Relaxed structures from a DFT study of an O vacancy in a stack of amorphous Al2O3 between TaN(001) electrodes with 4.8 more O per nm²

They can include metastable forms and reference structures, such as a clean host or a free molecule. Learned potentials proposed many of the starting structures, and made any amorphous part.

A periodic cell (Al74N65O122Ta65, net moment 1 μB), relaxed in r2SCAN:
326
Lattice="11.2093 0 0 0 11.2093 0 0.498 0.6534 28.3626" pbc="T T T"
N 0.643 0.168 0.092
Ta 2.845 0.572 0.115
N 9.133 1.963 0.126
N 2.311 2.78 0.111
N 6.625 3.678 0.116
N 10.8 4.526 0.105
N 3.893 5.367 0.08
N 5.599 7.953 0.095
Ta 7.834 8.325 0.092
Ta 0.954 9.151 0.133
N 3.106 9.64 0.122
Ta 5.257 10.204 0.123
N 7.409 10.571 0.205
Ta 9.663 11.051 0.216
N 4.539 3.143 2.042
N 5.947 5.819 2.041
Ta 4.884 0.954 2.132
N 0.273 2.361 2.119
N 1.687 5.033 2.107
Ta 1.28 7.234 2.072
Ta 10.029 8.755 2.143
Ta 0.333 0.262 2.212
N 2.644 0.639 2.24
N 7.051 1.606 2.225
Ta 8.165 6.275 2.207
N 3.533 7.451 2.213
Ta 5.801 7.909 2.226
Ta 9.266 1.939 2.338
Ta 2.379 2.909 2.305
Ta 6.547 3.816 2.308
N 8.692 4.103 2.28
Ta 10.865 4.378 2.29
Ta 3.83 5.246 2.281
N 10.376 6.589 2.33
N 7.911 8.517 2.314
Ta 2.931 9.527 2.295
N 5.084 9.938 2.307
N 0.825 9.385 2.418
Ta 7.207 10.601 2.372
N 9.422 10.905 2.381
Ta 2.651 0.752 4.324
Ta 11.183 2.309 4.339
Ta 4.255 3.245 4.261
Ta 1.854 4.862 4.341
Ta 6.168 5.772 4.299
N 1.326 6.975 4.302
N 10.776 4.508 4.438
Ta 7.674 8.412 4.436
N 9.975 8.842 4.433
N 3.182 9.843 4.423
Ta 5.37 10.146 4.443
N 0.609 0.129 4.492
N 4.771 1.078 4.464
Ta 6.911 1.34 4.466
N 8.966 2.062 4.484
N 6.434 3.525 4.46
N 3.982 5.468 4.476
N 8.302 6.383 4.464
Ta 3.364 7.628 4.454
N 5.548 7.924 4.491
N 7.615 10.505 4.496
Ta 9.669 11.129 4.507
N 2.104 2.769 4.596
Ta 8.53 4.229 4.585
Ta 1.023 9.161 4.61
Ta 10.447 6.691 4.658
N 4.463 3.213 6.479
N 7.013 1.499 6.586
Ta 9.27 1.751 6.631
N 11.309 2.491 6.58
Ta 6.623 3.796 6.611
Ta 10.839 4.623 6.631
N 1.745 5.026 6.559
N 5.989 5.872 6.584
Ta 1.173 7.144 6.596
Ta 10.078 8.737 6.617
Ta 2.975 9.579 6.57
N 5.013 10.227 6.646
Ta 7.17 10.445 6.59
N 9.382 10.786 6.627
Ta 0.345 0.281 6.725
N 2.59 0.622 6.672
N 8.797 3.914 6.711
Ta 3.885 5.201 6.666
Ta 8.14 6.066 6.676
N 3.421 7.428 6.663
N 7.851 8.328 6.719
Ta 4.79 1.174 6.823
Ta 2.252 2.853 6.809
Ta 5.612 8.07 6.778
N 0.889 9.364 6.838
N 10.225 6.651 6.892
Ta 6.794 1.466 8.748
N 7.345 10.547 8.724
Ta 9.667 11.039 8.742
N 9.08 1.884 8.755
Ta 4.322 3.163 8.793
N 6.434 3.62 8.839
N 10.788 4.506 8.78
Ta 1.757 4.776 8.788
N 4.02 5.356 8.795
N 1.341 7.021 8.772
N 9.927 8.821 8.815
N 2.986 9.648 8.764
Ta 2.462 0.705 8.948
Ta 11.307 2.38 8.913
Ta 8.559 4.029 8.872
N 8.138 6.219 8.885
Ta 3.57 7.551 8.902
Ta 5.179 9.915 8.866
N 0.486 11.356 8.946
N 4.665 0.919 8.996
Ta 7.651 8.431 9.021
N 2.201 2.748 9.052
Ta 10.446 6.723 9.073
N 5.675 7.746 9.057
Ta 0.88 9.106 9.1
Ta 6.124 5.628 9.394
O 6.609 1.305 10.768
O 11.221 2.378 10.839
O 8.691 3.856 10.779
O 3.371 7.38 10.75
O 2.737 0.68 10.923
O 4.207 2.921 10.886
O 1.802 4.842 10.923
O 10.541 6.401 10.941
O 7.962 8.748 10.859
O 0.871 9.19 10.91
O 4.957 10.239 10.918
O 9.686 11.152 10.872
Al 4.697 1.006 10.978
O 6.141 5.306 11.187
Al 10.661 1.081 11.836
Al 2.87 3.665 11.79
Al 8.901 9.86 11.794
Al 0.647 5.81 11.905
Al 7.746 1.558 12.079
Al 9.638 3.829 12.234
Al 3.284 6.741 12.344
Al 4.25 9.518 12.352
O 9.389 2.089 12.646
Al 6.752 4.624 12.729
O 1.53 7.16 12.717
Al 0.961 9.012 12.666
Al 2.479 0.673 12.751
O 4.427 0.963 12.773
O 10.206 9.173 12.779
O 2.604 9.914 12.812
O 7.919 11.077 12.76
O 6.674 2.787 12.876
O 3.487 5.029 12.856
O 4.522 7.817 12.949
O 0.588 0.352 13.006
O 2.095 2.592 13.027
O 11.206 4.465 12.954
O 8.49 4.816 13.187
O 7.066 7.004 13.183
Al 5.504 1.873 13.84
Al 6.04 8.244 13.838
O 5.203 9.888 13.937
Al 8.468 6.389 13.962
O 5.8 4.862 14.232
Al 0.804 3.49 14.298
O 10.066 7.045 14.395
Al 4.029 4.539 14.499
Al 9.955 8.917 14.522
O 7.948 9.056 14.501
Al 7.918 10.907 14.524
O 0.623 9.257 14.632
O 2.718 0.412 14.746
O 4.356 2.745 14.836
Al 0.418 11.339 14.819
O 6.644 0.939 14.861
O 9.721 10.963 14.95
Al 3.944 10.368 15.134
O 2.314 4.085 15.185
O 0.796 1.932 15.26
Al 2.748 2.141 15.428
O 10.727 4.221 15.552
Al 6.08 5.974 15.567
Al 10.835 5.974 15.6
O 4.047 6.077 15.594
O 7.858 6.306 15.613
O 5.863 7.851 15.633
O 1.301 6.521 15.781
O 3.192 8.855 15.781
Al 1.52 8.317 15.862
Al 7.672 8.602 16.242
O 9.649 8.889 16.456
O 7.68 10.545 16.533
Al 6.364 0.621 16.599
Al 2.58 5.299 16.637
Al 4.279 7.705 16.626
O 0.329 11.043 16.639
O 4.772 11.018 16.617
Al 9.713 10.73 16.854
Al 9.849 3.649 17.037
O 8.178 4.07 17.082
O 9.97 6.267 17.124
O 2.492 1.926 17.201
O 6.132 5.433 17.248
Al 0.775 1.422 17.275
O 10.114 1.905 17.269
O 3.977 4.22 17.355
Al 8.089 5.906 17.492
O 0.933 8.405 17.528
O 6.448 1.988 17.567
O 7.605 7.67 17.705
Al 10.448 7.84 17.733
Al 6.587 3.668 17.833
O 1.525 4.299 17.785
O 3.194 6.791 17.862
O 5.01 8.753 17.953
Al 4.267 10.372 18.28
Al 2.994 3.236 18.445
Al 4.683 5.336 18.665
O 9.519 10.957 18.669
O 10.212 4.067 18.759
Al 1.925 7.677 18.869
Al 6.367 8.059 18.881
Al 9.958 1.456 19.022
O 0.524 1.462 19.145
Al 0.555 4.775 19.129
O 8.062 5.527 19.287
O 0.599 6.508 19.286
O 9.917 8.29 19.279
O 5.854 4.115 19.381
O 5.589 6.678 19.553
O 3.324 4.66 19.702
O 7.25 9.314 19.657
O 5.066 11.145 19.656
O 3.102 2.008 19.866
Al 8.992 9.7 19.983
Al 9.033 4.317 20.201
O 9.178 2.345 20.341
O 1.62 8.466 20.423
Al 1.448 2.1 20.525
Al 6.585 5.483 20.536
O 0.989 3.836 20.57
Al 11.077 7.733 20.583
Al 6.438 10.52 20.743
Al 4.361 1.184 21.018
O 8.174 11.025 21.002
O 10.08 5.351 21.305
O 7.608 4.27 21.387
Al 3.648 4.38 21.395
O 10.004 9.084 21.445
Al 8.686 1.309 21.707
O 4.975 5.515 21.706
O 5.923 0.683 21.821
O 7.691 6.87 21.815
O 5.877 9.167 21.855
Al 0.611 4.944 22.031
O 0.601 6.877 22.036
O 3.531 11.075 21.992
O 1.356 1.422 22.126
O 4.215 2.812 22.08
Al 1.768 8.205 22.352
O 10.131 0.624 22.515
O 2.374 4.992 22.549
Al 9.088 6.143 22.604
O 3.541 8.154 22.596
O 1.07 9.863 22.655
Al 10.517 10.097 22.747
Al 6.875 8.03 22.838
Al 4.457 9.742 22.817
O 7.693 2.089 22.939
O 11.154 3.563 22.979
Al 4.377 6.605 22.953
Al 2.099 11.238 23.015
Al 7.443 3.821 23.057
Al 11.176 1.857 23.304
Al 6.489 0.804 23.519
O 8.777 4.766 23.704
O 5.834 7.029 23.827
Al 4.527 3.067 23.851
O 9.82 7.21 23.858
O 5.98 4.142 23.972
O 7.797 8.853 24.059
O 5.606 10.362 24.073
O 1.579 7.857 24.329
O 5.116 1.534 24.415
O 3.883 5.727 24.404
O 3.174 10.32 24.36
O 1.063 0.83 24.52
Al 2.301 4.949 24.545
O 0.477 5.282 24.538
O 10.329 9.822 24.491
O 9.956 2.315 24.612
O 2.864 3.204 24.558
Al 10.229 4.094 24.562
O 7.774 11.454 24.672
Al 11.332 6.97 24.788
Al 5.542 5.559 25.107
Al 9.231 8.454 25.102
Al 6.995 9.955 25.293
Al 4.497 11.318 25.339
Al 2.487 8.954 25.371
Al 8.85 1.335 25.532
Al 2.061 2.021 25.577
Al 11.294 10.803 25.595
O 9.561 4.565 26.215
O 10.542 7.613 26.238
O 4.984 4.198 26.335
O 2.237 5.426 26.329
O 3.787 8.336 26.345
O 3.279 1.038 26.358
O 0.835 2.857 26.443
O 6.502 6.368 26.354
O 8.196 9.158 26.43
O 1.352 9.891 26.368
O 7.721 2.215 26.501
O 5.735 10.672 26.465
O 10.08 11.67 26.484
Ta 9.318 4.641 27.992
Ta 4.88 3.886 28.124
Ta 2.268 5.618 28.121
N 5.369 1.792 28.223
Ta 6.691 6.529 28.189
N 1.73 7.64 28.234
Ta 3.871 8.161 28.237
Ta 7.403 2.134 28.334
Ta 0.535 2.972 28.313
N 8.746 6.755 28.318
N 10.448 9.602 28.343
Ta 10.741 7.482 28.354

A periodic cell (Al74N65O122Ta65), relaxed in r2SCAN:
326
Lattice="11.2093 0 0 0 11.2093 0 0.498 0.6534 28.3626" pbc="T T T"
N 8.273 6.138 0.038
N 5.534 7.935 0.043
N 0.646 0.163 0.092
Ta 2.854 0.56 0.111
N 9.166 1.945 0.137
N 2.338 2.77 0.105
N 6.64 3.668 0.098
N 10.81 4.522 0.08
N 3.875 5.365 0.076
Ta 7.718 8.348 0.097
Ta 0.948 9.149 0.112
N 3.104 9.633 0.093
Ta 5.276 10.146 0.121
N 7.468 10.591 0.132
Ta 9.671 10.956 0.207
N 4.546 3.127 2.033
N 5.937 5.829 2.015
Ta 1.285 7.215 2.015
Ta 4.884 0.921 2.134
N 0.29 2.35 2.101
N 1.706 5.033 2.094
Ta 0.349 0.236 2.208
N 2.643 0.66 2.238
N 7.051 1.54 2.216
Ta 8.127 6.234 2.243
N 10.358 6.634 2.248
N 3.524 7.474 2.24
Ta 5.8 7.944 2.176
Ta 10.085 8.863 2.157
Ta 9.296 1.923 2.315
Ta 2.393 2.91 2.3
Ta 6.541 3.806 2.289
N 8.706 4.079 2.269
Ta 10.886 4.379 2.286
Ta 3.85 5.257 2.273
Ta 2.991 9.58 2.275
Ta 7.222 10.493 2.271
N 7.982 8.424 2.357
N 0.912 9.37 2.426
N 5.091 9.947 2.402
N 9.405 10.948 2.41
Ta 2.677 0.761 4.321
Ta 11.197 2.312 4.315
Ta 4.27 3.244 4.256
Ta 1.849 4.869 4.334
Ta 6.188 5.765 4.272
N 1.36 6.996 4.266
N 6.443 3.516 4.44
N 10.776 4.517 4.419
N 5.573 7.895 4.437
N 9.989 8.858 4.433
N 3.185 9.847 4.431
N 7.6 10.499 4.407
N 0.626 0.133 4.48
N 4.788 1.064 4.463
Ta 6.921 1.326 4.462
N 8.982 2.046 4.465
N 3.99 5.463 4.47
N 8.336 6.377 4.468
Ta 3.394 7.629 4.499
Ta 7.68 8.407 4.486
N 2.116 2.776 4.592
Ta 8.54 4.219 4.58
Ta 10.48 6.714 4.635
Ta 1.049 9.16 4.616
Ta 5.364 10.112 4.57
Ta 9.682 11.109 4.55
N 4.475 3.201 6.469
N 7.031 1.533 6.579
Ta 9.277 1.753 6.632
N 11.316 2.488 6.574
Ta 6.638 3.788 6.588
Ta 10.849 4.637 6.594
N 1.752 5.028 6.566
N 6.002 5.862 6.572
Ta 1.19 7.143 6.589
Ta 10.104 8.741 6.615
Ta 2.981 9.579 6.576
Ta 7.189 10.498 6.556
Ta 0.349 0.277 6.704
N 2.601 0.621 6.663
N 8.813 3.924 6.707
Ta 3.892 5.188 6.658
Ta 8.148 6.075 6.656
N 3.434 7.415 6.691
Ta 5.617 8.043 6.708
N 7.853 8.343 6.713
N 9.381 10.781 6.656
Ta 4.814 1.164 6.829
Ta 2.261 2.849 6.802
N 0.9 9.365 6.849
N 5.025 10.206 6.77
N 10.236 6.658 6.869
N 9.09 1.892 8.75
N 7.324 10.551 8.719
Ta 6.805 1.461 8.753
Ta 4.325 3.176 8.785
N 6.451 3.628 8.819
N 10.813 4.515 8.753
Ta 1.765 4.775 8.795
N 4.038 5.355 8.782
N 1.334 7.03 8.764
N 9.941 8.821 8.809
N 3 9.644 8.776
Ta 9.668 11.046 8.757
Ta 11.319 2.386 8.929
Ta 8.574 4.053 8.868
N 8.146 6.236 8.873
Ta 3.564 7.541 8.911
Ta 5.188 9.937 8.925
N 0.492 11.364 8.92
Ta 2.477 0.711 8.954
N 4.675 0.933 9.005
N 2.208 2.752 9.049
N 5.68 7.766 8.995
Ta 7.678 8.44 9.014
Ta 10.442 6.721 9.069
Ta 0.887 9.115 9.131
Ta 6.139 5.624 9.4
O 3.38 7.318 10.734
O 6.614 1.323 10.775
O 11.23 2.333 10.822
O 8.749 3.914 10.75
O 7.973 8.777 10.834
O 2.753 0.683 10.902
O 4.222 2.955 10.868
O 1.778 4.862 10.898
O 10.545 6.431 10.924
O 0.858 9.211 10.93
O 4.97 10.254 10.922
O 9.675 11.149 10.876
Al 4.695 1.062 10.988
O 6.152 5.324 11.191
Al 2.875 3.706 11.77
Al 8.884 9.874 11.834
Al 10.644 1.081 11.869
Al 0.65 5.853 11.91
Al 7.714 1.566 12.122
Al 9.598 3.885 12.261
Al 3.276 6.799 12.381
Al 4.266 9.604 12.407
O 9.363 2.131 12.624
O 1.522 7.208 12.711
Al 0.933 9.112 12.718
Al 2.452 0.724 12.752
O 4.425 0.964 12.772
Al 6.704 4.629 12.756
O 3.458 5.07 12.844
O 10.175 9.197 12.82
O 2.605 9.959 12.807
O 7.926 11.102 12.804
O 2.101 2.602 12.915
O 6.631 2.803 12.885
O 11.175 4.511 12.937
O 4.519 7.884 12.936
O 0.579 0.302 12.993
O 8.437 4.874 13.162
O 7.082 7.138 13.199
Al 5.456 1.896 13.877
Al 6.009 8.292 13.915
Al 8.43 6.435 13.996
O 5.181 9.936 13.98
O 5.74 4.904 14.222
Al 0.742 3.556 14.302
Al 3.971 4.554 14.501
O 10.023 7.084 14.461
Al 9.953 8.975 14.586
O 7.955 9.147 14.61
Al 7.965 10.997 14.592
O 0.611 9.259 14.659
O 2.658 0.424 14.767
O 4.268 2.757 14.826
O 6.649 1.005 14.876
Al 0.477 11.453 14.897
O 9.776 11.055 15.003
O 0.771 2.001 15.082
O 2.258 4.117 15.168
Al 3.899 10.389 15.17
Al 2.621 2.169 15.482
O 10.629 4.214 15.561
Al 6.039 5.995 15.587
O 3.976 6.085 15.59
O 7.816 6.191 15.603
O 5.781 7.84 15.649
Al 10.759 5.972 15.666
O 1.239 6.515 15.806
O 3.139 8.866 15.79
Al 1.476 8.305 15.889
Al 7.768 8.853 16.383
O 9.655 9.025 16.522
Al 6.321 0.687 16.617
Al 2.553 5.312 16.632
Al 4.233 7.734 16.644
O 7.68 10.683 16.604
O 4.778 11.021 16.597
O 0.462 11.098 16.718
Al 9.802 11.021 16.929
Al 9.739 3.427 16.965
O 8.126 4.051 17.084
O 2.563 1.888 17.243
O 9.919 6.336 17.169
O 9.697 1.681 17.26
O 6.09 5.466 17.27
O 3.966 4.241 17.35
Al 8.071 5.911 17.464
O 6.273 2.042 17.588
O 0.907 8.375 17.576
O 7.539 7.71 17.664
Al 10.389 7.921 17.744
Al 6.528 3.701 17.834
O 1.535 4.312 17.767
Al 1.7 0.431 17.934
O 3.167 6.784 17.878
O 4.859 8.813 18.01
Al 4.114 10.494 18.272
Al 2.975 3.251 18.424
O 10.197 3.882 18.68
Al 4.652 5.365 18.669
O 9.628 10.899 18.78
Al 1.864 7.563 18.89
Al 6.287 8.116 18.85
Al 10.055 1.443 19.006
Al 0.493 4.694 19.064
O 0.614 1.265 19.242
O 8.077 5.503 19.265
O 0.565 6.411 19.341
O 9.87 8.22 19.326
O 5.828 4.153 19.399
O 5.585 6.708 19.552
O 7.238 9.336 19.621
O 3.3 4.667 19.706
O 5.038 11.147 19.665
O 3.1 2.018 19.88
Al 8.998 9.677 20.008
Al 9.017 4.25 20.163
O 9.241 2.3 20.364
O 1.594 8.393 20.428
O 0.937 3.785 20.531
Al 6.599 5.495 20.507
Al 1.461 2.085 20.568
Al 11.028 7.643 20.603
Al 6.429 10.516 20.726
Al 4.369 1.167 21
O 8.166 10.97 21.067
O 10.065 5.323 21.267
O 7.603 4.245 21.362
Al 3.669 4.367 21.379
O 9.997 9.026 21.48
Al 8.716 1.268 21.704
O 4.973 5.518 21.7
O 5.918 0.668 21.823
O 7.685 6.844 21.804
O 5.875 9.149 21.841
Al 0.6 4.907 21.976
O 3.528 11.062 21.989
O 4.235 2.799 22.068
O 0.581 6.834 22.075
O 1.383 1.433 22.177
Al 1.756 8.181 22.326
O 10.152 0.597 22.544
O 2.357 4.937 22.527
Al 9.078 6.103 22.583
O 3.531 8.148 22.592
O 1.076 9.846 22.653
Al 10.52 10.067 22.748
Al 6.88 8.018 22.817
Al 4.461 9.731 22.798
O 7.715 2.06 22.933
Al 4.381 6.607 22.936
O 11.142 3.558 22.975
Al 7.441 3.789 23.026
Al 2.106 11.22 23.02
Al 11.182 1.851 23.314
Al 6.504 0.783 23.505
O 8.767 4.734 23.693
Al 4.538 3.039 23.829
O 5.837 7.021 23.82
O 9.796 7.159 23.869
O 5.986 4.12 23.956
O 7.8 8.835 24.047
O 5.607 10.34 24.069
O 1.579 7.837 24.326
O 5.134 1.516 24.414
O 3.881 5.711 24.378
O 3.174 10.315 24.366
O 1.064 0.809 24.538
O 2.879 3.176 24.548
Al 2.302 4.915 24.5
O 10.334 9.776 24.494
O 9.975 2.307 24.635
Al 10.222 4.088 24.557
O 0.48 5.249 24.578
O 7.781 11.433 24.677
Al 11.333 6.943 24.756
Al 5.551 5.551 25.067
Al 9.222 8.417 25.096
Al 6.994 9.932 25.279
Al 4.509 11.3 25.332
Al 2.49 8.935 25.357
Al 8.863 1.311 25.527
Al 2.075 1.998 25.568
Al 11.299 10.778 25.574
O 9.544 4.565 26.225
O 10.56 7.572 26.237
O 5.006 4.196 26.326
O 2.269 5.362 26.313
O 6.519 6.349 26.331
O 3.798 8.328 26.326
O 3.298 1.031 26.364
O 0.855 2.838 26.446
O 8.176 9.114 26.425
O 1.349 9.871 26.364
O 7.74 2.215 26.49
O 5.749 10.662 26.462
O 10.089 11.63 26.481
Ta 9.304 4.651 27.998
Ta 4.92 3.898 28.11
Ta 2.252 5.533 28.095
N 1.768 7.623 28.141
N 5.386 1.772 28.245
Ta 6.687 6.522 28.158
Ta 3.851 8.156 28.224
Ta 7.42 2.126 28.31
Ta 0.558 2.985 28.302
Ta 10.879 7.478 28.312
N 10.401 9.496 28.346

A periodic cell (Al74N65O122Ta65), relaxed in r2SCAN:
326
Lattice="11.2093 0 0 0 11.2093 0 0.498 0.6534 28.3626" pbc="T T T"
N 0.65 0.155 0.089
Ta 2.849 0.566 0.105
N 9.145 1.952 0.12
N 2.324 2.77 0.108
N 6.629 3.667 0.108
N 10.81 4.514 0.094
N 3.901 5.355 0.078
N 5.6 7.94 0.082
Ta 7.834 8.312 0.084
Ta 0.961 9.138 0.129
N 3.115 9.63 0.119
Ta 5.267 10.187 0.114
N 7.419 10.558 0.201
Ta 9.67 11.035 0.208
N 4.548 3.137 2.04
N 5.963 5.818 2.033
Ta 4.892 0.944 2.133
N 0.281 2.358 2.109
N 1.699 5.021 2.111
Ta 1.28 7.231 2.071
Ta 10.04 8.763 2.143
Ta 0.344 0.255 2.207
N 2.651 0.628 2.231
N 7.059 1.591 2.224
Ta 8.183 6.278 2.174
N 3.535 7.438 2.201
Ta 5.808 7.91 2.213
Ta 9.277 1.929 2.327
Ta 2.392 2.899 2.301
Ta 6.553 3.809 2.3
N 8.7 4.095 2.271
Ta 10.87 4.371 2.279
Ta 3.843 5.241 2.275
N 10.387 6.589 2.309
N 7.923 8.506 2.326
Ta 2.938 9.512 2.288
N 5.085 9.934 2.305
N 0.836 9.38 2.419
Ta 7.215 10.583 2.365
N 9.428 10.902 2.386
Ta 2.665 0.753 4.319
Ta 11.189 2.299 4.328
Ta 4.258 3.233 4.262
Ta 1.87 4.861 4.347
Ta 6.178 5.765 4.289
N 1.338 6.971 4.295
N 6.442 3.518 4.447
N 10.788 4.499 4.421
N 8.311 6.384 4.437
Ta 3.376 7.621 4.449
N 9.979 8.839 4.434
N 3.183 9.838 4.419
Ta 5.371 10.137 4.442
N 0.624 0.126 4.48
N 4.783 1.073 4.46
Ta 6.921 1.335 4.462
N 8.974 2.053 4.477
N 3.995 5.463 4.468
N 5.554 7.916 4.481
Ta 7.673 8.412 4.453
N 7.621 10.503 4.49
Ta 9.682 11.12 4.517
N 2.102 2.766 4.585
Ta 8.541 4.229 4.575
Ta 10.457 6.687 4.643
Ta 1.025 9.158 4.611
N 4.479 3.209 6.469
N 7.023 1.504 6.588
Ta 9.276 1.748 6.629
N 11.317 2.483 6.579
Ta 6.631 3.803 6.588
Ta 10.826 4.628 6.601
N 1.74 5.029 6.566
N 6.002 5.872 6.574
Ta 1.189 7.152 6.584
Ta 10.089 8.754 6.618
Ta 2.977 9.578 6.57
Ta 7.173 10.448 6.585
N 9.379 10.788 6.636
Ta 0.351 0.271 6.705
N 2.599 0.623 6.655
N 8.795 3.913 6.706
Ta 3.893 5.197 6.653
Ta 8.159 6.078 6.654
N 3.432 7.428 6.661
N 7.859 8.331 6.718
N 5.017 10.223 6.651
Ta 4.802 1.168 6.815
Ta 2.263 2.857 6.796
Ta 5.62 8.069 6.769
N 0.896 9.362 6.846
N 10.242 6.666 6.879
N 7.346 10.551 8.72
Ta 6.804 1.468 8.752
N 9.091 1.893 8.754
Ta 4.336 3.172 8.781
N 6.46 3.642 8.812
N 10.806 4.512 8.761
Ta 1.759 4.776 8.79
N 4.033 5.358 8.782
N 1.339 7.032 8.762
N 9.939 8.825 8.81
N 2.993 9.644 8.765
Ta 9.67 11.046 8.753
Ta 2.484 0.706 8.949
Ta 11.311 2.381 8.929
Ta 8.588 4.037 8.875
N 8.145 6.222 8.867
Ta 3.564 7.542 8.914
Ta 5.185 9.92 8.874
N 0.497 11.364 8.921
N 4.678 0.924 8.987
N 2.206 2.749 9.036
N 5.679 7.752 9.05
Ta 7.669 8.432 9.028
Ta 10.449 6.729 9.073
Ta 0.889 9.114 9.13
Ta 6.127 5.649 9.401
O 3.368 7.33 10.738
O 6.624 1.322 10.767
O 11.233 2.331 10.82
O 8.748 3.912 10.756
O 7.976 8.771 10.848
O 2.753 0.679 10.894
O 4.226 2.943 10.857
O 1.78 4.857 10.894
O 10.55 6.429 10.926
O 0.861 9.21 10.929
O 4.971 10.256 10.912
O 9.678 11.151 10.875
Al 4.704 1.026 10.979
O 6.15 5.326 11.188
Al 2.882 3.699 11.762
Al 8.889 9.876 11.833
Al 10.649 1.077 11.868
Al 0.657 5.849 11.908
Al 7.72 1.565 12.119
Al 9.602 3.882 12.266
Al 3.279 6.796 12.38
Al 4.273 9.591 12.389
O 9.369 2.129 12.624
Al 2.459 0.719 12.747
O 1.525 7.203 12.714
Al 0.94 9.108 12.717
O 4.427 0.964 12.764
Al 6.708 4.633 12.753
O 3.464 5.065 12.837
O 10.181 9.197 12.818
O 2.612 9.954 12.804
O 7.932 11.104 12.802
O 2.106 2.599 12.91
O 6.636 2.805 12.876
O 11.179 4.508 12.936
O 4.527 7.875 12.934
O 0.586 0.3 12.99
O 8.442 4.87 13.164
O 7.082 7.121 13.201
Al 5.459 1.896 13.867
Al 6.017 8.291 13.908
Al 8.436 6.431 13.997
O 5.185 9.933 13.969
O 5.745 4.897 14.221
Al 0.749 3.554 14.298
Al 3.976 4.551 14.496
O 10.028 7.084 14.461
Al 9.957 8.975 14.584
O 7.958 9.143 14.599
Al 7.966 10.995 14.59
O 0.616 9.258 14.657
O 2.66 0.42 14.763
O 4.271 2.754 14.82
O 6.65 1.007 14.869
Al 0.485 11.45 14.893
O 9.778 11.053 15
O 0.776 2 15.08
O 2.265 4.116 15.165
Al 3.903 10.383 15.157
Al 2.626 2.166 15.478
O 10.634 4.213 15.56
Al 6.043 5.993 15.583
O 3.986 6.085 15.586
O 7.821 6.186 15.603
O 5.794 7.844 15.649
Al 10.765 5.97 15.666
O 1.246 6.513 15.805
O 3.145 8.863 15.785
Al 1.481 8.302 15.886
Al 7.76 8.847 16.372
O 9.653 9.026 16.517
Al 6.317 0.685 16.608
Al 2.56 5.311 16.628
Al 4.241 7.734 16.64
O 7.673 10.677 16.592
O 4.776 11.017 16.59
O 0.467 11.098 16.714
Al 9.807 11.018 16.924
Al 9.743 3.426 16.963
O 8.129 4.049 17.086
O 2.568 1.889 17.239
O 9.924 6.335 17.169
O 9.7 1.679 17.257
O 3.972 4.24 17.348
O 6.094 5.467 17.268
Al 8.075 5.91 17.463
O 6.271 2.039 17.583
O 0.909 8.374 17.572
O 7.547 7.71 17.662
Al 10.387 7.923 17.739
Al 6.529 3.698 17.828
O 1.542 4.312 17.765
Al 1.706 0.432 17.929
O 3.173 6.783 17.873
O 4.866 8.812 18.008
Al 4.117 10.49 18.268
Al 2.981 3.25 18.421
O 10.202 3.881 18.678
Al 4.658 5.365 18.665
Al 6.294 8.115 18.848
O 9.63 10.898 18.775
Al 1.869 7.563 18.886
Al 10.058 1.441 19.002
Al 0.499 4.693 19.061
O 0.618 1.265 19.239
O 8.083 5.506 19.265
O 0.572 6.409 19.341
O 9.875 8.22 19.325
O 5.834 4.152 19.395
O 5.59 6.707 19.551
O 7.243 9.334 19.621
O 3.307 4.666 19.704
O 5.041 11.144 19.663
O 3.104 2.016 19.879
Al 9.003 9.677 20.006
Al 9.022 4.25 20.16
O 9.244 2.299 20.36
O 1.6 8.393 20.424
O 0.944 3.784 20.53
Al 6.605 5.494 20.503
Al 1.465 2.083 20.566
Al 11.034 7.643 20.599
Al 6.432 10.515 20.723
Al 4.371 1.165 20.999
O 8.169 10.971 21.064
O 10.071 5.321 21.265
O 7.607 4.245 21.359
Al 3.674 4.367 21.378
O 10.003 9.028 21.479
Al 8.719 1.269 21.701
O 4.98 5.516 21.701
O 5.92 0.666 21.822
O 7.693 6.846 21.805
O 5.881 9.148 21.841
Al 0.608 4.909 21.973
O 3.532 11.06 21.992
O 4.237 2.799 22.071
O 0.586 6.834 22.072
O 1.389 1.431 22.177
Al 1.761 8.18 22.321
O 10.157 0.598 22.537
O 2.364 4.942 22.528
Al 9.087 6.106 22.581
O 3.536 8.146 22.593
O 1.083 9.843 22.654
Al 10.528 10.07 22.746
Al 6.884 8.016 22.819
Al 4.467 9.729 22.796
O 7.716 2.062 22.93
Al 4.385 6.604 22.936
O 11.154 3.558 22.973
Al 7.444 3.792 23.024
Al 2.109 11.218 23.022
Al 11.187 1.849 23.311
Al 6.505 0.784 23.502
O 8.773 4.737 23.687
Al 4.54 3.042 23.832
O 5.84 7.02 23.822
O 9.806 7.163 23.867
O 5.99 4.121 23.96
O 7.801 8.832 24.052
O 5.61 10.34 24.069
O 1.583 7.834 24.331
O 5.134 1.517 24.413
O 3.884 5.712 24.381
O 3.178 10.312 24.37
O 1.066 0.807 24.541
Al 10.229 4.086 24.546
Al 2.304 4.923 24.507
O 10.34 9.788 24.494
O 9.974 2.307 24.624
O 2.88 3.182 24.555
O 0.484 5.25 24.581
O 7.781 11.434 24.673
Al 11.336 6.943 24.767
Al 5.55 5.548 25.073
Al 9.232 8.425 25.088
Al 7.001 9.934 25.28
Al 4.51 11.302 25.326
Al 2.487 8.939 25.356
Al 8.86 1.318 25.519
Al 2.074 1.999 25.568
Al 11.299 10.779 25.591
O 9.551 4.55 26.208
O 10.558 7.59 26.236
O 4.996 4.188 26.327
O 2.27 5.403 26.32
O 6.496 6.351 26.344
O 3.79 8.322 26.34
O 3.295 1.026 26.361
O 0.855 2.84 26.446
O 8.2 9.132 26.424
O 1.357 9.868 26.372
O 7.734 2.195 26.498
O 5.744 10.656 26.463
O 10.083 11.647 26.483
Ta 9.318 4.634 27.981
Ta 4.898 3.87 28.107
Ta 2.28 5.596 28.101
N 5.383 1.779 28.226
Ta 6.693 6.511 28.173
N 1.748 7.622 28.246
Ta 3.893 8.154 28.218
Ta 7.42 2.122 28.325
Ta 0.546 2.957 28.303
N 8.751 6.74 28.289
Ta 10.742 7.464 28.325
N 10.451 9.577 28.342
